Relaxed structures from a DFT study of the reaction GeH3* → GeH2* + H* (decomposition of an adsorbed fragment; the group's H moves to a surface Si atom that is two bonds from its site, and its Ge atom bonds to a surface Si atom that is bonded to its site) at the two atoms of one dimer (Si-GeH3 and Si-H) on otherwise clean Si(001)-2×1, strained by +3.0% in its plane

They can include metastable forms and reference structures, such as a clean host or a free molecule. Learned potentials proposed many of the starting structures, and made any amorphous part.

A slab (GeH36Si112), relaxed in r2SCAN+rVV10 with the first 64 atoms held:
149
Lattice="15.836 0 0 0 15.836 0 0 0 25" pbc="T T F"
H 1.98 0.826 6
H 5.939 0.826 6
H 9.898 0.826 6
H 13.857 0.826 6
H 1.98 3.134 6
H 5.939 3.134 6
H 9.898 3.134 6
H 13.857 3.134 6
H 1.98 4.785 6
H 5.939 4.785 6
H 9.898 4.785 6
H 13.857 4.785 6
H 1.98 7.093 6
H 5.939 7.093 6
H 9.898 7.093 6
H 13.857 7.093 6
H 1.98 8.743 6
H 5.939 8.743 6
H 9.898 8.743 6
H 13.857 8.743 6
H 1.98 11.052 6
H 5.939 11.052 6
H 9.898 11.052 6
H 13.857 11.052 6
H 1.98 12.703 6
H 5.939 12.703 6
H 9.898 12.703 6
H 13.857 12.703 6
H 1.98 15.011 6
H 5.939 15.011 6
H 9.898 15.011 6
H 13.857 15.011 6
Si 1.98 1.98 6.942
Si 5.939 1.98 6.942
Si 9.898 1.98 6.942
Si 13.857 1.98 6.942
Si 1.98 5.939 6.942
Si 5.939 5.939 6.942
Si 9.898 5.939 6.942
Si 13.857 5.939 6.942
Si 1.98 9.898 6.942
Si 5.939 9.898 6.942
Si 9.898 9.898 6.942
Si 13.857 9.898 6.942
Si 1.98 13.857 6.942
Si 5.939 13.857 6.942
Si 9.898 13.857 6.942
Si 13.857 13.857 6.942
Si 0 1.98 8.273
Si 3.959 1.98 8.273
Si 7.918 1.98 8.273
Si 11.877 1.98 8.273
Si 0 5.939 8.273
Si 3.959 5.939 8.273
Si 7.918 5.939 8.273
Si 11.877 5.939 8.273
Si 0 9.898 8.273
Si 3.959 9.898 8.273
Si 7.918 9.898 8.273
Si 11.877 9.898 8.273
Si 0 13.857 8.273
Si 3.959 13.857 8.273
Si 7.918 13.857 8.273
Si 11.877 13.857 8.273
Si 3.988 0.001 9.612
Si 7.89 0.003 9.616
Si 11.88 0.01 9.629
Si 15.789 0.003 9.602
Si 11.931 3.945 9.582
Si 3.979 3.955 9.592
Si 7.89 3.957 9.59
Si 15.804 3.954 9.593
Si 3.992 7.927 9.584
Si 7.884 7.924 9.591
Si 11.929 7.931 9.582
Si 15.82 7.918 9.597
Si 4.001 11.871 9.605
Si 7.884 11.87 9.608
Si 11.892 11.869 9.615
Si 15.807 11.878 9.605
Si 1.962 -0.002 10.836
Si 9.922 3.933 10.791
Si 1.97 3.96 10.835
Si 1.997 7.918 10.834
Si 9.917 7.954 10.79
Si 1.99 11.878 10.837
Si 9.872 0.024 10.909
Si 9.878 11.843 10.87
Si 5.943 0.002 11.041
Si 13.841 0.011 11.04
Si 13.866 3.947 11.018
Si 5.927 3.951 10.995
Si 5.928 7.944 10.999
Si 13.873 7.916 11.007
Si 5.946 11.858 11.045
Si 13.853 11.878 11.024
Si 9.993 5.942 11.948
Si 1.938 1.98 12.111
Si 1.996 5.94 12.122
Si 2.017 9.897 12.112
Si 9.875 13.835 12.14
Si 1.975 13.857 12.126
Si 9.866 2.034 12.203
Si 9.858 9.861 12.173
Si 5.927 5.948 12.316
Si 5.961 2 12.416
Si 13.873 1.991 12.437
Si 13.884 5.934 12.375
Si 13.83 9.889 12.387
Si 5.937 13.848 12.414
Si 13.849 13.856 12.408
Si 5.932 9.877 12.453
Si 8.105 5.951 13.279
Si 11.775 5.947 13.518
Si 0.142 1.987 13.647
Si 3.852 1.983 13.576
Si 11.769 2.033 13.649
Si 0.121 5.838 13.615
Si 3.878 6.042 13.618
Si 0.097 9.893 13.577
Si 3.817 9.892 13.64
Si 11.739 9.862 13.618
Si 3.846 13.752 13.627
Si 8.026 13.814 13.63
Si 11.747 13.821 13.609
Si 0.103 13.957 13.628
Si 8.01 2.1 13.737
Si 8.017 9.809 13.715
Si 2.909 4.01 14.293
Si 1.068 7.875 14.293
Si 1.052 11.915 14.299
Si 2.901 15.795 14.3
Si 8.741 0.018 14.594
Si 11.017 0.01 14.589
Si 11.079 4.037 14.702
Si 11.102 7.858 14.748
Si 11.071 11.842 14.727
Si 8.684 4.21 14.772
Si 8.692 7.702 14.754
Si 8.669 11.833 14.821
Si 0.689 0.03 14.91
Si 0.698 3.94 14.917
Si 3.282 7.941 14.916
Si 3.265 11.844 14.91
H 11.61 7.81 16.152
H 8.208 11.88 16.239
Ge 8.029 5.97 16.392
H 6.492 5.964 16.452
H 8.566 5.971 17.832

A slab (GeH36Si112), relaxed in r2SCAN+rVV10 with the first 64 atoms held:
149
Lattice="15.836 0 0 0 15.836 0 0 0 25" pbc="T T F"
H 1.98 0.826 6
H 5.939 0.826 6
H 9.898 0.826 6
H 13.857 0.826 6
H 1.98 3.134 6
H 5.939 3.134 6
H 9.898 3.134 6
H 13.857 3.134 6
H 1.98 4.785 6
H 5.939 4.785 6
H 9.898 4.785 6
H 13.857 4.785 6
H 1.98 7.093 6
H 5.939 7.093 6
H 9.898 7.093 6
H 13.857 7.093 6
H 1.98 8.743 6
H 5.939 8.743 6
H 9.898 8.743 6
H 13.857 8.743 6
H 1.98 11.052 6
H 5.939 11.052 6
H 9.898 11.052 6
H 13.857 11.052 6
H 1.98 12.703 6
H 5.939 12.703 6
H 9.898 12.703 6
H 13.857 12.703 6
H 1.98 15.011 6
H 5.939 15.011 6
H 9.898 15.011 6
H 13.857 15.011 6
Si 1.98 1.98 6.942
Si 5.939 1.98 6.942
Si 9.898 1.98 6.942
Si 13.857 1.98 6.942
Si 1.98 5.939 6.942
Si 5.939 5.939 6.942
Si 9.898 5.939 6.942
Si 13.857 5.939 6.942
Si 1.98 9.898 6.942
Si 5.939 9.898 6.942
Si 9.898 9.898 6.942
Si 13.857 9.898 6.942
Si 1.98 13.857 6.942
Si 5.939 13.857 6.942
Si 9.898 13.857 6.942
Si 13.857 13.857 6.942
Si 0 1.98 8.273
Si 3.959 1.98 8.273
Si 7.918 1.98 8.273
Si 11.877 1.98 8.273
Si 0 5.939 8.273
Si 3.959 5.939 8.273
Si 7.918 5.939 8.273
Si 11.877 5.939 8.273
Si 0 9.898 8.273
Si 3.959 9.898 8.273
Si 7.918 9.898 8.273
Si 11.877 9.898 8.273
Si 0 13.857 8.273
Si 3.959 13.857 8.273
Si 7.918 13.857 8.273
Si 11.877 13.857 8.273
Si 4.017 0.003 9.602
Si 7.902 0.005 9.613
Si 11.906 0.01 9.625
Si 15.811 0.001 9.608
Si 11.919 3.945 9.58
Si 3.969 3.952 9.593
Si 7.869 3.957 9.591
Si 15.788 3.955 9.59
Si 4.008 7.926 9.582
Si 7.897 7.922 9.59
Si 11.949 7.93 9.582
Si 15.827 7.921 9.599
Si 3.978 11.873 9.613
Si 7.867 11.87 9.615
Si 11.872 11.868 9.621
Si 15.773 11.876 9.597
Si 9.901 3.934 10.779
Si 1.951 3.957 10.823
Si 2.015 7.922 10.82
Si 9.936 7.941 10.779
Si 1.943 11.877 10.823
Si 2.007 15.834 10.822
Si 9.896 0.034 10.888
Si 9.855 11.84 10.885
Si 5.965 0.007 11.048
Si 13.866 0.007 11.05
Si 5.908 3.946 11.011
Si 13.851 3.951 11.017
Si 5.945 7.938 11.002
Si 13.89 7.921 11.024
Si 13.826 11.875 11.035
Si 5.921 11.864 11.059
Si 9.995 5.938 11.944
Si 1.975 1.978 12.107
Si 1.996 5.94 12.102
Si 1.974 9.898 12.107
Si 1.973 13.856 12.107
Si 9.875 13.854 12.14
Si 9.875 2.033 12.178
Si 9.851 9.842 12.176
Si 5.92 5.948 12.329
Si 5.933 1.994 12.443
Si 13.844 1.995 12.436
Si 13.888 5.931 12.386
Si 13.86 9.894 12.419
Si 5.927 13.857 12.431
Si 13.853 13.853 12.426
Si 5.941 9.873 12.455
Si 8.109 5.95 13.279
Si 11.767 5.93 13.519
Si 3.821 1.877 13.627
Si 0.125 2.084 13.626
Si 0.143 5.84 13.61
Si 3.853 6.043 13.615
Si 3.822 9.793 13.627
Si 11.754 9.811 13.631
Si 0.128 9.998 13.631
Si 0.125 13.755 13.63
Si 8.024 13.773 13.645
Si 11.743 13.929 13.63
Si 3.819 13.956 13.63
Si 11.729 2 13.652
Si 8.005 2.126 13.728
Si 8.026 9.831 13.738
Si 1.003 0.001 14.337
Si 2.964 3.965 14.327
Si 1.014 7.918 14.33
Si 2.945 11.874 14.339
Si 8.887 0.027 14.373
Si 10.851 11.858 14.354
Si 11.109 0.033 14.844
Si 11.114 4.025 14.763
Si 8.707 4.218 14.773
Si 8.67 7.702 14.764
Si 11.078 7.825 14.764
Si 8.637 11.836 14.89
Si 3.228 0 14.994
Si 0.742 3.967 14.971
Si 3.239 7.913 14.987
Si 0.72 11.877 14.995
H 11.615 4.101 16.168
H 11.599 7.789 16.163
Ge 8.017 5.953 16.396
H 6.48 5.943 16.458
H 8.557 5.957 17.834

A slab (GeH36Si112), relaxed in r2SCAN+rVV10 with the first 64 atoms held:
149
Lattice="15.836 0 0 0 15.836 0 0 0 25" pbc="T T F"
H 1.98 0.826 6
H 5.939 0.826 6
H 9.898 0.826 6
H 13.857 0.826 6
H 1.98 3.134 6
H 5.939 3.134 6
H 9.898 3.134 6
H 13.857 3.134 6
H 1.98 4.785 6
H 5.939 4.785 6
H 9.898 4.785 6
H 13.857 4.785 6
H 1.98 7.093 6
H 5.939 7.093 6
H 9.898 7.093 6
H 13.857 7.093 6
H 1.98 8.743 6
H 5.939 8.743 6
H 9.898 8.743 6
H 13.857 8.743 6
H 1.98 11.052 6
H 5.939 11.052 6
H 9.898 11.052 6
H 13.857 11.052 6
H 1.98 12.703 6
H 5.939 12.703 6
H 9.898 12.703 6
H 13.857 12.703 6
H 1.98 15.011 6
H 5.939 15.011 6
H 9.898 15.011 6
H 13.857 15.011 6
Si 1.98 1.98 6.942
Si 5.939 1.98 6.942
Si 9.898 1.98 6.942
Si 13.857 1.98 6.942
Si 1.98 5.939 6.942
Si 5.939 5.939 6.942
Si 9.898 5.939 6.942
Si 13.857 5.939 6.942
Si 1.98 9.898 6.942
Si 5.939 9.898 6.942
Si 9.898 9.898 6.942
Si 13.857 9.898 6.942
Si 1.98 13.857 6.942
Si 5.939 13.857 6.942
Si 9.898 13.857 6.942
Si 13.857 13.857 6.942
Si 0 1.98 8.273
Si 3.959 1.98 8.273
Si 7.918 1.98 8.273
Si 11.877 1.98 8.273
Si 0 5.939 8.273
Si 3.959 5.939 8.273
Si 7.918 5.939 8.273
Si 11.877 5.939 8.273
Si 0 9.898 8.273
Si 3.959 9.898 8.273
Si 7.918 9.898 8.273
Si 11.877 9.898 8.273
Si 0 13.857 8.273
Si 3.959 13.857 8.273
Si 7.918 13.857 8.273
Si 11.877 13.857 8.273
Si 4.006 0.002 9.606
Si 7.901 0.01 9.619
Si 11.908 0.011 9.624
Si 15.819 0 9.606
Si 11.922 3.943 9.577
Si 3.964 3.954 9.594
Si 7.871 3.954 9.585
Si 15.809 3.956 9.601
Si 3.989 7.926 9.582
Si 7.89 7.921 9.584
Si 11.945 7.929 9.576
Si 15.822 7.921 9.59
Si 3.976 11.871 9.616
Si 7.871 11.873 9.61
Si 11.875 11.87 9.617
Si 15.792 11.874 9.609
Si 9.904 3.937 10.776
Si 1.993 7.921 10.827
Si 9.931 7.957 10.771
Si 2.001 15.832 10.842
Si 9.903 0.032 10.896
Si 1.967 3.955 10.867
Si 9.858 11.849 10.881
Si 1.959 11.878 10.865
Si 5.959 0.001 11.044
Si 5.911 3.935 10.992
Si 13.853 3.938 11.006
Si 5.934 7.942 10.986
Si 13.885 7.924 11.008
Si 5.928 11.874 11.043
Si 13.826 11.881 11.026
Si 13.872 15.831 11.036
Si 9.973 5.944 11.927
Si 1.977 1.968 12.128
Si 1.984 5.961 12.117
Si 1.965 9.877 12.121
Si 1.973 13.862 12.131
Si 9.873 13.856 12.143
Si 9.86 2.056 12.198
Si 9.849 9.851 12.169
Si 5.913 5.94 12.286
Si 13.897 5.928 12.346
Si 5.912 1.989 12.428
Si 13.876 1.977 12.415
Si 5.956 9.885 12.425
Si 13.848 9.894 12.394
Si 5.921 13.854 12.427
Si 13.855 13.853 12.417
Si 8.081 5.955 13.261
Si 11.792 5.96 13.476
Si 3.824 1.864 13.637
Si 0.128 2.059 13.629
Si 0.115 5.844 13.602
Si 3.874 5.955 13.577
Si 11.755 9.817 13.614
Si 3.848 9.878 13.588
Si 0.096 9.984 13.611
Si 0.114 13.773 13.627
Si 8.015 13.765 13.643
Si 11.747 13.921 13.622
Si 3.826 13.964 13.638
Si 11.786 1.912 13.658
Si 7.971 2.092 13.716
Si 8.025 9.85 13.725
Si 2.936 3.925 14.271
Si 2.919 11.912 14.283
Si 10.841 11.86 14.332
Si 1.007 15.831 14.302
Si 8.877 0.008 14.37
Si 11.002 3.977 14.407
Si 0.811 7.913 14.375
Si 8.655 4.192 14.737
Si 8.663 7.704 14.737
Si 11.066 7.831 14.745
Si 3.161 7.912 14.733
Si 11.113 -0.001 14.902
Si 8.627 11.838 14.922
Si 0.72 3.96 14.969
Si 0.702 11.874 14.97
Si 3.23 15.833 15.019
H 11.585 7.77 16.143
H 3.531 7.905 16.176
Ge 8.082 5.951 16.388
H 6.55 5.898 16.513
H 8.681 5.928 17.803

A slab (GeH36Si112), relaxed in r2SCAN+rVV10 with the first 64 atoms held:
149
Lattice="15.836 0 0 0 15.836 0 0 0 25" pbc="T T F"
H 1.98 0.826 6
H 5.939 0.826 6
H 9.898 0.826 6
H 13.857 0.826 6
H 1.98 3.134 6
H 5.939 3.134 6
H 9.898 3.134 6
H 13.857 3.134 6
H 1.98 4.785 6
H 5.939 4.785 6
H 9.898 4.785 6
H 13.857 4.785 6
H 1.98 7.093 6
H 5.939 7.093 6
H 9.898 7.093 6
H 13.857 7.093 6
H 1.98 8.743 6
H 5.939 8.743 6
H 9.898 8.743 6
H 13.857 8.743 6
H 1.98 11.052 6
H 5.939 11.052 6
H 9.898 11.052 6
H 13.857 11.052 6
H 1.98 12.703 6
H 5.939 12.703 6
H 9.898 12.703 6
H 13.857 12.703 6
H 1.98 15.011 6
H 5.939 15.011 6
H 9.898 15.011 6
H 13.857 15.011 6
Si 1.98 1.98 6.942
Si 5.939 1.98 6.942
Si 9.898 1.98 6.942
Si 13.857 1.98 6.942
Si 1.98 5.939 6.942
Si 5.939 5.939 6.942
Si 9.898 5.939 6.942
Si 13.857 5.939 6.942
Si 1.98 9.898 6.942
Si 5.939 9.898 6.942
Si 9.898 9.898 6.942
Si 13.857 9.898 6.942
Si 1.98 13.857 6.942
Si 5.939 13.857 6.942
Si 9.898 13.857 6.942
Si 13.857 13.857 6.942
Si 0 1.98 8.273
Si 3.959 1.98 8.273
Si 7.918 1.98 8.273
Si 11.877 1.98 8.273
Si 0 5.939 8.273
Si 3.959 5.939 8.273
Si 7.918 5.939 8.273
Si 11.877 5.939 8.273
Si 0 9.898 8.273
Si 3.959 9.898 8.273
Si 7.918 9.898 8.273
Si 11.877 9.898 8.273
Si 0 13.857 8.273
Si 3.959 13.857 8.273
Si 7.918 13.857 8.273
Si 11.877 13.857 8.273
Si 4.015 0.002 9.602
Si 7.897 0.006 9.612
Si 11.893 0.011 9.624
Si 15.809 0.001 9.607
Si 11.924 3.945 9.578
Si 3.974 3.953 9.595
Si 7.883 3.953 9.593
Si 15.804 3.958 9.597
Si 3.994 7.926 9.583
Si 7.892 7.922 9.585
Si 11.942 7.929 9.578
Si 15.816 7.92 9.595
Si 3.982 11.873 9.615
Si 7.874 11.874 9.613
Si 11.874 11.869 9.619
Si 15.788 11.873 9.604
Si 2.004 -0.001 10.821
Si 9.917 3.93 10.789
Si 1.966 3.961 10.846
Si 1.995 7.92 10.823
Si 9.929 7.943 10.774
Si 1.957 11.874 10.848
Si 9.884 0.038 10.893
Si 9.861 11.847 10.888
Si 5.961 0.007 11.048
Si 13.857 0.006 11.039
Si 5.918 3.937 11.001
Si 13.857 3.953 11.01
Si 5.936 7.94 10.99
Si 13.877 7.92 11.018
Si 5.931 11.874 11.05
Si 13.83 11.872 11.026
Si 9.989 5.939 11.941
Si 1.983 1.971 12.113
Si 1.98 5.953 12.116
Si 1.959 9.884 12.119
Si 1.979 13.864 12.115
Si 9.858 13.861 12.144
Si 9.86 2.035 12.197
Si 9.847 9.842 12.168
Si 5.929 5.942 12.301
Si 5.933 1.993 12.443
Si 13.857 1.993 12.419
Si 13.88 5.932 12.378
Si 5.955 9.881 12.431
Si 13.846 9.892 12.41
Si 5.929 13.859 12.434
Si 13.854 13.852 12.409
Si 8.101 5.948 13.272
Si 11.767 5.939 13.514
Si 3.828 1.866 13.632
Si 11.759 2.028 13.648
Si 0.124 2.065 13.618
Si 0.125 5.878 13.602
Si 3.873 5.975 13.584
Si 11.745 9.809 13.624
Si 3.842 9.861 13.592
Si 0.109 9.953 13.615
Si 0.117 13.774 13.62
Si 11.749 13.881 13.612
Si 3.825 13.969 13.635
Si 8 2.101 13.727
Si 8.024 9.831 13.73
Si 8.021 13.799 13.652
Si 1.011 0 14.331
Si 2.947 3.936 14.304
Si 2.929 11.903 14.313
Si 10.822 11.843 14.351
Si 8.724 0.023 14.596
Si 0.765 7.913 14.592
Si 11.018 0.031 14.658
Si 11.07 4.032 14.697
Si 8.676 4.204 14.764
Si 8.661 7.7 14.756
Si 11.069 7.829 14.762
Si 3.149 7.913 14.771
Si 0.727 3.972 14.918
Si 8.608 11.84 14.888
Si 0.708 11.867 14.926
Si 3.236 0 15.013
H 11.586 7.793 16.162
H 3.616 7.91 16.187
H 6.476 5.94 16.447
Ge 8.014 5.951 16.386
H 8.547 5.953 17.828

A slab (GeH36Si112), relaxed in r2SCAN+rVV10 with the first 64 atoms held:
149
Lattice="15.836 0 0 0 15.836 0 0 0 25" pbc="T T F"
H 1.98 0.826 6
H 5.939 0.826 6
H 9.898 0.826 6
H 13.857 0.826 6
H 1.98 3.134 6
H 5.939 3.134 6
H 9.898 3.134 6
H 13.857 3.134 6
H 1.98 4.785 6
H 5.939 4.785 6
H 9.898 4.785 6
H 13.857 4.785 6
H 1.98 7.093 6
H 5.939 7.093 6
H 9.898 7.093 6
H 13.857 7.093 6
H 1.98 8.743 6
H 5.939 8.743 6
H 9.898 8.743 6
H 13.857 8.743 6
H 1.98 11.052 6
H 5.939 11.052 6
H 9.898 11.052 6
H 13.857 11.052 6
H 1.98 12.703 6
H 5.939 12.703 6
H 9.898 12.703 6
H 13.857 12.703 6
H 1.98 15.011 6
H 5.939 15.011 6
H 9.898 15.011 6
H 13.857 15.011 6
Si 1.98 1.98 6.942
Si 5.939 1.98 6.942
Si 9.898 1.98 6.942
Si 13.857 1.98 6.942
Si 1.98 5.939 6.942
Si 5.939 5.939 6.942
Si 9.898 5.939 6.942
Si 13.857 5.939 6.942
Si 1.98 9.898 6.942
Si 5.939 9.898 6.942
Si 9.898 9.898 6.942
Si 13.857 9.898 6.942
Si 1.98 13.857 6.942
Si 5.939 13.857 6.942
Si 9.898 13.857 6.942
Si 13.857 13.857 6.942
Si 0 1.98 8.273
Si 3.959 1.98 8.273
Si 7.918 1.98 8.273
Si 11.877 1.98 8.273
Si 0 5.939 8.273
Si 3.959 5.939 8.273
Si 7.918 5.939 8.273
Si 11.877 5.939 8.273
Si 0 9.898 8.273
Si 3.959 9.898 8.273
Si 7.918 9.898 8.273
Si 11.877 9.898 8.273
Si 0 13.857 8.273
Si 3.959 13.857 8.273
Si 7.918 13.857 8.273
Si 11.877 13.857 8.273
Si 4.012 0.003 9.597
Si 7.91 0.006 9.624
Si 11.889 0.009 9.645
Si 15.814 0.001 9.604
Si 11.922 3.945 9.58
Si 3.971 3.952 9.591
Si 7.875 3.957 9.594
Si 15.796 3.955 9.587
Si 3.999 7.925 9.576
Si 7.888 7.923 9.582
Si 11.941 7.933 9.588
Si 15.831 7.921 9.592
Si 3.98 11.872 9.611
Si 7.876 11.871 9.615
Si 11.882 11.867 9.618
Si 15.782 11.876 9.594
Si 9.91 3.947 10.786
Si 1.957 3.957 10.825
Si 2.011 7.92 10.822
Si 9.921 7.955 10.785
Si 1.949 11.877 10.825
Si 2.006 15.834 10.824
Si 9.87 11.832 10.884
Si 5.958 0.007 11.033
Si 9.887 0.024 10.953
Si 13.872 -0.001 11.044
Si 5.909 3.945 11.008
Si 13.857 3.946 11.007
Si 5.933 7.936 10.985
Si 13.897 7.923 11.012
Si 13.837 11.875 11.025
Si 5.926 11.862 11.051
Si 9.984 5.948 11.939
Si 1.979 1.978 12.105
Si 1.998 5.94 12.101
Si 1.977 9.897 12.106
Si 1.976 13.856 12.107
Si 9.864 2.073 12.215
Si 9.856 9.852 12.174
Si 9.885 13.811 12.171
Si 5.904 5.954 12.315
Si 5.922 1.987 12.43
Si 13.881 1.991 12.416
Si 13.919 5.93 12.359
Si 5.934 9.863 12.437
Si 13.876 9.894 12.4
Si 13.871 13.845 12.415
Si 5.916 13.863 12.408
Si 8.088 5.964 13.265
Si 11.809 5.973 13.481
Si 3.821 1.875 13.623
Si 0.14 2.082 13.628
Si 0.152 5.837 13.612
Si 3.85 6.041 13.612
Si 3.823 9.79 13.621
Si 11.771 9.843 13.589
Si 0.132 9.995 13.625
Si 0.132 13.753 13.628
Si 7.999 13.81 13.622
Si 11.775 13.88 13.624
Si 3.822 13.955 13.623
Si 11.79 1.943 13.651
Si 7.978 2.099 13.727
Si 8.012 9.786 13.715
Si 8.901 0.022 14.311
Si 2.966 3.962 14.315
Si 1.016 7.917 14.316
Si 2.955 11.873 14.325
Si 1.007 15.833 14.326
Si 10.999 3.999 14.382
Si 11.028 11.856 14.494
Si 8.658 4.207 14.741
Si 8.699 7.688 14.749
Si 11.105 7.853 14.741
Si 8.671 11.823 14.783
Si 11.125 15.832 14.855
Si 0.743 3.964 14.986
Si 3.24 7.911 14.986
Si 0.73 11.873 14.99
Si 3.232 15.834 14.991
H 11.619 7.797 16.142
H 8.287 11.878 16.222
Ge 8.09 5.956 16.403
H 6.559 5.922 16.535
H 8.699 5.935 17.814

A slab (GeH36Si112), relaxed in r2SCAN+rVV10 with the first 64 atoms held:
149
Lattice="15.836 0 0 0 15.836 0 0 0 25" pbc="T T F"
H 1.98 0.826 6
H 5.939 0.826 6
H 9.898 0.826 6
H 13.857 0.826 6
H 1.98 3.134 6
H 5.939 3.134 6
H 9.898 3.134 6
H 13.857 3.134 6
H 1.98 4.785 6
H 5.939 4.785 6
H 9.898 4.785 6
H 13.857 4.785 6
H 1.98 7.093 6
H 5.939 7.093 6
H 9.898 7.093 6
H 13.857 7.093 6
H 1.98 8.743 6
H 5.939 8.743 6
H 9.898 8.743 6
H 13.857 8.743 6
H 1.98 11.052 6
H 5.939 11.052 6
H 9.898 11.052 6
H 13.857 11.052 6
H 1.98 12.703 6
H 5.939 12.703 6
H 9.898 12.703 6
H 13.857 12.703 6
H 1.98 15.011 6
H 5.939 15.011 6
H 9.898 15.011 6
H 13.857 15.011 6
Si 1.98 1.98 6.942
Si 5.939 1.98 6.942
Si 9.898 1.98 6.942
Si 13.857 1.98 6.942
Si 1.98 5.939 6.942
Si 5.939 5.939 6.942
Si 9.898 5.939 6.942
Si 13.857 5.939 6.942
Si 1.98 9.898 6.942
Si 5.939 9.898 6.942
Si 9.898 9.898 6.942
Si 13.857 9.898 6.942
Si 1.98 13.857 6.942
Si 5.939 13.857 6.942
Si 9.898 13.857 6.942
Si 13.857 13.857 6.942
Si 0 1.98 8.273
Si 3.959 1.98 8.273
Si 7.918 1.98 8.273
Si 11.877 1.98 8.273
Si 0 5.939 8.273
Si 3.959 5.939 8.273
Si 7.918 5.939 8.273
Si 11.877 5.939 8.273
Si 0 9.898 8.273
Si 3.959 9.898 8.273
Si 7.918 9.898 8.273
Si 11.877 9.898 8.273
Si 0 13.857 8.273
Si 3.959 13.857 8.273
Si 7.918 13.857 8.273
Si 11.877 13.857 8.273
Si 4.015 0.004 9.601
Si 7.899 0.004 9.615
Si 11.89 0.008 9.635
Si 15.807 0.001 9.609
Si 11.922 3.946 9.579
Si 3.977 3.952 9.594
Si 7.88 3.956 9.598
Si 15.793 3.956 9.587
Si 4.003 7.925 9.578
Si 7.893 7.923 9.588
Si 11.939 7.933 9.589
Si 15.822 7.921 9.599
Si 3.982 11.873 9.612
Si 7.873 11.871 9.613
Si 11.883 11.867 9.613
Si 15.779 11.875 9.593
Si 2.004 0 10.821
Si 9.916 3.935 10.792
Si 1.956 3.959 10.82
Si 2.011 7.92 10.819
Si 9.923 7.953 10.792
Si 1.947 11.877 10.821
Si 9.879 0.024 10.914
Si 9.869 11.841 10.871
Si 5.96 0.009 11.042
Si 5.915 3.944 11.015
Si 13.856 3.955 11.01
Si 5.938 7.936 10.991
Si 13.885 7.923 11.027
Si 13.836 11.871 11.025
Si 13.859 0.003 11.05
Si 5.927 11.866 11.055
Si 9.993 5.942 11.951
Si 1.979 1.98 12.105
Si 1.997 5.94 12.101
Si 1.975 9.898 12.107
Si 9.875 13.833 12.142
Si 1.974 13.856 12.106
Si 9.864 2.036 12.204
Si 9.86 9.86 12.174
Si 5.919 5.951 12.324
Si 5.938 1.99 12.446
Si 13.865 2 12.424
Si 13.892 5.93 12.383
Si 5.94 9.868 12.44
Si 13.853 9.898 12.418
Si 13.857 13.841 12.417
Si 5.928 13.862 12.422
Si 8.103 5.951 13.28
Si 11.778 5.948 13.52
Si 3.824 1.878 13.624
Si 11.766 2.032 13.65
Si 0.134 2.088 13.626
Si 0.144 5.84 13.609
Si 3.855 6.042 13.613
Si 3.825 9.79 13.622
Si 11.743 9.863 13.62
Si 0.123 9.995 13.625
Si 0.125 13.753 13.624
Si 8.023 13.817 13.631
Si 11.748 13.82 13.61
Si 3.823 13.957 13.623
Si 8.006 2.099 13.739
Si 8.018 9.803 13.718
Si 1.003 0.001 14.33
Si 2.965 3.966 14.324
Si 1.016 7.918 14.326
Si 2.953 11.872 14.332
Si 8.758 0.019 14.577
Si 11.03 0.008 14.602
Si 11.078 4.037 14.7
Si 11.063 11.842 14.723
Si 8.684 4.21 14.772
Si 8.695 7.698 14.757
Si 11.105 7.858 14.75
Si 8.66 11.833 14.82
Si 3.227 0 14.987
Si 0.741 3.969 14.978
Si 3.242 7.912 14.986
Si 0.728 11.874 14.98
H 11.612 7.81 16.154
H 8.198 11.878 16.237
Ge 8.032 5.967 16.396
H 6.495 5.963 16.462
H 8.576 5.971 17.833
